Relaxed structures: Pd(001) on SiO2(0001) (quartz structure)

The metal film is strained to fit the substrate, and the learned potential PET-MAD placed it. DFT then relaxed the substrate's upper half and the film's two nearest planes, with the rest of the film rigid.

The substrate's slab alone (90 O and 45 Si atoms), relaxed in r2SCAN+rVV10:
135
Lattice="-7.3092 4.2199 0 -2.4364 -12.6599 0 0 0 33.6318" pbc="T T F"
O -7.515 -8.72 5.5
O -2.642 -8.72 5.5
O -5.078 -4.5 5.5
O -7.515 -0.28 5.5
O -2.642 -0.28 5.5
O -5.462 -10.373 5.584
O -7.899 -6.153 5.584
O -3.026 -6.153 5.584
O -5.462 -1.933 5.584
O -0.59 -1.933 5.584
O -2.652 -11.983 5.731
O -5.089 -7.763 5.731
O -7.525 -3.543 5.731
O -2.652 -3.543 5.731
O -5.089 0.677 5.731
Si -6.052 -8.987 6.124
Si -8.489 -4.767 6.124
Si -3.616 -4.767 6.124
Si -6.052 -0.547 6.124
Si -1.179 -0.547 6.124
Si -8.427 -7.563 6.151
Si -3.554 -7.563 6.151
Si -5.991 -3.343 6.151
Si -1.118 -3.343 6.151
Si -3.554 0.877 6.151
O -6.196 -9.103 7.739
O -8.633 -4.883 7.739
O -3.76 -4.883 7.739
O -6.196 -0.663 7.739
O -1.324 -0.663 7.739
O -8.295 -7.615 7.778
O -3.422 -7.615 7.778
O -5.859 -3.395 7.778
O -0.986 -3.395 7.778
O -3.423 0.825 7.778
Si -7.375 -8.571 8.711
Si -2.503 -8.571 8.711
Si -4.939 -4.351 8.711
Si -7.375 -0.131 8.711
Si -2.503 -0.131 8.711
O -3.466 -9.734 9.27
O -5.902 -5.514 9.27
O -8.339 -1.294 9.27
O -3.466 -1.294 9.27
O -5.902 2.926 9.27
O -6.67 -7.883 9.984
O -1.797 -7.883 9.984
O -4.233 -3.663 9.984
O -6.67 0.557 9.984
O -1.797 0.557 9.984
Si -3.575 -10.738 10.525
Si -6.011 -6.518 10.525
Si -8.447 -2.298 10.525
Si -3.575 -2.298 10.525
Si -6.011 1.922 10.525
O -9.405 -6.737 11.128
O -4.532 -6.737 11.128
O -6.968 -2.517 11.128
O -2.095 -2.517 11.128
O -4.532 1.703 11.128
O -4.524 -10.173 11.707
O -6.96 -5.953 11.707
O -2.087 -5.953 11.707
O -4.524 -1.733 11.707
O -6.96 2.487 11.707
Si -6.004 -10.398 12.306
Si -8.44 -6.179 12.306
Si -3.567 -6.179 12.306
Si -6.004 -1.959 12.306
Si -1.131 -1.959 12.306
O -6.495 -8.99 12.927
O -8.932 -4.77 12.927
O -4.059 -4.77 12.927
O -6.495 -0.551 12.927
O -1.623 -0.55 12.927
O -8.433 -7.302 13.474
O -3.561 -7.302 13.474
O -5.997 -3.082 13.474
O -1.124 -3.082 13.474
O -3.561 1.138 13.474
Si -7.493 -8.458 14.089
Si -2.62 -8.458 14.089
Si -5.057 -4.238 14.089
Si -7.493 -0.018 14.089
Si -2.62 -0.018 14.089
O -3.468 -9.719 14.622
O -5.905 -5.5 14.622
O -8.341 -1.28 14.622
O -3.468 -1.28 14.622
O -5.905 2.94 14.622
O -6.703 -7.851 15.357
O -1.831 -7.851 15.357
O -4.267 -3.632 15.357
O -6.703 0.588 15.357
O -1.831 0.588 15.357
Si -3.726 -10.657 15.905
Si -6.163 -6.437 15.905
Si -1.29 -6.437 15.905
Si -3.726 -2.217 15.905
Si -6.163 2.003 15.905
O -2.44 -10.978 16.839
O -4.877 -6.758 16.839
O -7.313 -2.538 16.839
O -2.44 -2.538 16.839
O -4.877 1.682 16.839
O -4.77 -9.888 16.874
O -7.207 -5.668 16.874
O -2.334 -5.668 16.874
O -4.77 -1.448 16.874
O -7.207 2.772 16.874
Si -2.33 -11.058 18.464
Si -4.75 -9.71 18.487
Si -4.767 -6.838 18.464
Si -7.186 -5.491 18.487
Si -2.313 -5.491 18.487
Si -7.203 -2.618 18.464
Si -2.33 -2.618 18.464
Si -4.75 -1.271 18.487
Si -4.767 1.602 18.464
Si -7.186 2.949 18.487
O -9.046 -8.266 18.89
O -4.173 -8.266 18.89
O -6.609 -4.046 18.89
O -1.737 -4.046 18.89
O -4.173 0.174 18.89
O -6.246 -9.893 19.025
O -8.683 -5.673 19.025
O -3.81 -5.673 19.025
O -6.246 -1.453 19.025
O -1.373 -1.453 19.025
O -3.79 -10.845 19.114
O -6.226 -6.625 19.114
O -1.353 -6.625 19.114
O -3.79 -2.405 19.114
O -6.226 1.815 19.114

The strained film alone (60 Pd atoms), relaxed in r2SCAN+rVV10:
60
Lattice="-7.3092 4.2199 0 -2.4364 -12.6599 0 0 0 33.6318" pbc="T T F"
Pd -4.263 -8.83 21.112
Pd -6.862 -8.267 21.112
Pd -9.46 -7.704 21.112
Pd -3.776 -6.298 21.112
Pd -6.374 -5.735 21.112
Pd -8.973 -5.172 21.112
Pd -3.288 -3.766 21.112
Pd -5.887 -3.203 21.112
Pd -8.486 -2.64 21.112
Pd -2.801 -1.234 21.112
Pd -5.4 -0.671 21.112
Pd -7.999 -0.108 21.112
Pd -2.314 1.298 21.112
Pd -4.913 1.861 21.112
Pd -7.511 2.423 21.112
Pd -3.208 -10.377 23.185
Pd -5.807 -9.814 23.185
Pd -2.721 -7.845 23.185
Pd -5.32 -7.282 23.185
Pd -7.919 -6.72 23.185
Pd -2.234 -5.313 23.185
Pd -4.833 -4.75 23.185
Pd -7.431 -4.188 23.185
Pd -1.747 -2.781 23.185
Pd -4.345 -2.219 23.185
Pd -6.944 -1.656 23.185
Pd -1.259 -0.249 23.185
Pd -3.858 0.313 23.185
Pd -6.457 0.876 23.185
Pd -5.97 3.408 23.185
Pd -4.264 -8.83 25.287
Pd -6.863 -8.267 25.287
Pd -9.462 -7.704 25.287
Pd -3.777 -6.298 25.287
Pd -6.376 -5.735 25.287
Pd -8.975 -5.172 25.287
Pd -3.29 -3.766 25.287
Pd -5.889 -3.203 25.287
Pd -8.488 -2.64 25.287
Pd -2.803 -1.234 25.287
Pd -5.401 -0.671 25.287
Pd -8 -0.108 25.287
Pd -2.315 1.298 25.287
Pd -4.914 1.861 25.287
Pd -7.513 2.424 25.287
Pd -3.209 -10.377 27.233
Pd -5.807 -9.814 27.233
Pd -2.721 -7.845 27.233
Pd -5.32 -7.282 27.233
Pd -7.919 -6.72 27.233
Pd -2.234 -5.313 27.233
Pd -4.833 -4.75 27.233
Pd -7.432 -4.188 27.233
Pd -1.747 -2.781 27.233
Pd -4.346 -2.218 27.233
Pd -6.944 -1.656 27.233
Pd -1.26 -0.249 27.233
Pd -3.858 0.314 27.233
Pd -6.457 0.876 27.233
Pd -5.97 3.408 27.233
